Relaxed surfaces of V3B8 (Fmmm)

Miller indices refer to the conventional cell with roughly a = 6.0 Å, b = 10.3 Å, c = 5.9 Å. A slab's termination, or an adsorbate's site, needn't be the most stable one. Unless it was free, the lattice is the bulk crystal's, which may come from another functional.

A (111) slab (24 B and 9 V atoms), relaxed in r2SCAN with the first 11 atoms held:
33
Lattice="4.1966 0 0 -2.0986 5.5523 0 0 0 24.944" pbc="T T F"
B 1.027 1.188 11.165
B 2.098 3.97 11.192
V 3.148 1.983 11.514
V 0 4.759 11.514
B 2.098 5.549 11.836
B 1.072 2.778 11.862
B 3.17 0.379 13.149
B 0 3.177 13.134
V 1.05 1.19 13.456
B 3.126 2.002 13.764
B 0 4.756 13.779
B 1.082 2.776 7.314
B -2.046 5.542 7.568
V -1.085 3.589 7.735
B 0.995 4.372 7.733
V 2.069 0.828 7.752
B -0.023 1.627 7.758
B 3.156 1.987 9.239
B -0.053 4.782 9.226
V 1.059 2.775 9.61
B 2.098 0.797 9.888
B -1.082 3.595 9.878
B 2.115 2.376 15.073
B -1.053 5.158 15.078
V 3.146 0.399 15.376
V 0.04 3.17 15.37
B 1.083 1.213 15.799
B 2.175 3.876 15.913
B -0.067 1.625 17.071
B 1.005 4.354 17.151
V -1.003 5.179 17.261
B -0.395 3.231 17.422
B 3.208 0.369 17.594

A (011) slab (64 B and 24 V atoms), relaxed in r2SCAN:
88
Lattice="8.3934 0 0 -0.0016 8.3934 0 0 0 24.8404" pbc="T T F"
V 7.273 1.121 7.457
B 3.615 0.572 7.836
B 7.821 4.779 7.836
B 5.216 1.057 8.019
B 7.336 3.178 8.019
B 5.792 2.6 8.071
B 0.989 5.248 8.134
B 3.144 7.404 8.134
B 1.622 6.771 8.155
V 1.633 0.468 8.639
V 7.924 6.76 8.639
V 3.716 2.54 8.662
V 5.852 4.677 8.662
B 0.055 2.084 8.875
B 2.108 4.185 8.881
B 4.207 6.285 8.881
B 6.307 8.338 8.875
B 1.594 2.618 9.338
B 3.698 4.694 9.28
B 5.774 6.799 9.338
B 7.864 0.53 9.417
V 0.013 4.18 9.943
V 4.212 8.38 9.943
B 4.742 3.651 10.245
B 0.568 7.824 10.233
B 2.615 1.586 10.316
B 6.806 5.778 10.316
B 2.109 0.003 10.724
B 4.212 2.096 10.722
B 6.297 4.181 10.722
B 8.389 6.285 10.724
V 0.512 1.583 11.126
V 2.602 3.69 11.111
V 4.702 5.79 11.111
V 6.809 7.881 11.126
B 5.249 1.05 11.566
B 7.343 3.144 11.566
B 1.049 5.249 11.573
B 3.143 7.344 11.573
B 6.826 1.567 11.963
B 0.507 3.691 12.032
B 2.628 5.765 11.968
B 4.701 7.886 12.032
V 5.249 3.144 12.429
V 1.045 7.347 12.411
B 1.592 2.605 12.808
B 5.787 6.8 12.808
B 7.863 0.53 12.877
B 3.666 4.726 12.872
B 1.047 1.047 13.274
B 3.151 3.147 13.268
B 5.245 5.242 13.268
B 7.345 7.347 13.274
V 5.784 0.514 13.714
V 7.879 2.61 13.714
V 1.592 4.701 13.729
V 3.691 6.801 13.729
B 2.084 0.002 14.118
B 4.187 2.094 14.116
B 6.298 4.206 14.116
B 8.391 6.31 14.118
B 3.68 0.511 14.525
B 7.881 4.713 14.525
B 5.726 2.667 14.607
B 1.552 6.84 14.596
V 2.082 2.111 14.898
V 6.281 6.311 14.898
B 6.825 1.568 15.423
B 0.52 3.692 15.502
B 4.7 7.873 15.502
B 2.595 5.797 15.561
B 6.24 0.013 15.966
B 8.38 2.153 15.966
B 2.086 4.206 15.959
B 4.186 6.306 15.959
V 4.662 1.63 16.201
V 6.763 3.731 16.201
V 0.442 5.814 16.179
V 2.578 7.951 16.179
B 3.15 3.087 16.706
B 4.672 3.72 16.686
B 5.305 5.243 16.706
B 1.08 1.041 16.821
B 7.351 7.313 16.821
B 0.501 7.891 16.77
B 2.681 1.526 17.004
B 6.866 5.712 17.004
V 7.416 0.977 17.383

A (101) slab (40 B and 15 V atoms), relaxed in r2SCAN:
55
Lattice="4.1966 0 0 0 10.281 0 0 0 25.0959" pbc="T T F"
B 1.099 1.707 7.305
B 0.989 3.308 7.32
V 3.132 2.543 7.449
B 4.168 0.796 8.132
B 0.093 4.334 8.273
V 2.083 0.075 8.452
B 0.303 5.973 8.54
B 0.04 9.501 8.591
B 3.063 8.525 9.243
B 3.127 3.489 9.319
B 3.167 6.857 9.339
B 3.169 1.721 9.414
V 1.081 2.592 9.442
V 0.993 7.736 9.45
B 2.068 5.985 10.33
B 2.105 0.86 10.45
B 2.083 9.438 10.443
B 2.099 4.28 10.451
V 4.172 5.13 10.461
B 1.029 1.702 11.477
V 3.164 2.57 11.51
B 1.077 3.435 11.531
B 1.064 6.843 11.504
V 3.145 7.7 11.511
B 1.029 8.566 11.492
B 0.001 0.847 12.548
B 0.001 4.296 12.548
B 0.001 5.996 12.548
B 0.001 9.431 12.548
V 2.099 10.267 12.548
B 3.169 1.702 13.619
V 1.034 2.57 13.586
B 3.122 3.435 13.565
B 3.134 6.843 13.591
V 1.053 7.7 13.585
B 3.169 8.566 13.604
B 2.093 0.86 14.646
B 2.1 4.28 14.645
V 0.027 5.13 14.635
B 2.116 9.438 14.653
B 2.13 5.985 14.766
V 3.205 7.736 15.646
B 1.029 1.721 15.682
V 3.118 2.592 15.654
B 1.071 3.489 15.777
B 1.031 6.857 15.757
B 1.136 8.525 15.853
B 4.158 9.501 16.505
V 2.115 0.075 16.644
B 3.895 5.973 16.556
B 4.105 4.334 16.823
B 0.03 0.796 16.963
V 1.066 2.543 17.647
B 3.099 1.707 17.791
B 3.209 3.308 17.776
